Relaxed structures: Pm-3m LuPd(110) on Fm-3m Co2MnSi(110)

4 cells of LuPd(110) on 3 of Co2MnSi(110), with [001] along [1-1-2]; the film is strained by +0.5% and +0.5% in the plane and −0.4% along its normal. The learned potential PET-MAD placed the film on the substrate, for up to three pairs of terminations. DFT then relaxed up to 6 Å on each side of the interface, with the rest of the substrate held and the rest of the film rigid, and the same atoms of each slab alone.

The strained slab of Pm-3m LuPd(110) alone (20 Lu and 20 Pd atoms), relaxed in r2SCAN+rVV10:
40
Lattice="3.9407 5.573 0 -7.8814 5.573 0 0 0 23.04" pbc="T T F"
Lu -0.342 3.997 6.765
Lu -4.283 6.783 6.765
Lu 1.628 6.783 6.765
Lu -2.313 9.57 6.765
Pd 0.641 1.211 7.006
Pd -3.3 3.997 7.006
Pd 2.612 3.997 7.006
Pd -1.329 6.784 7.006
Pd -1.328 2.602 9.075
Pd -5.269 5.388 9.075
Pd 0.642 5.389 9.075
Pd -3.299 8.175 9.075
Lu 1.627 2.602 9.176
Lu -2.314 5.388 9.176
Lu 3.597 5.388 9.176
Lu -0.343 8.175 9.176
Pd 0.642 1.208 11.519
Pd -3.299 3.995 11.519
Lu -0.343 3.995 11.519
Pd 2.612 3.995 11.519
Lu -4.284 6.781 11.519
Pd -1.329 6.781 11.519
Lu 1.627 6.781 11.519
Lu -2.314 9.568 11.519
Lu 1.626 2.602 13.86
Lu -2.314 5.389 13.86
Lu 3.597 5.389 13.86
Lu -0.344 8.175 13.86
Pd -1.327 2.603 13.994
Pd -5.268 5.389 13.994
Pd 0.643 5.389 13.994
Pd -3.298 8.176 13.994
Pd 0.641 1.216 16.068
Pd -3.3 4.002 16.068
Pd 2.611 4.002 16.068
Pd -1.33 6.789 16.068
Lu -0.34 4.001 16.317
Lu -4.281 6.788 16.317
Lu 1.631 6.788 16.317
Lu -2.31 9.574 16.317
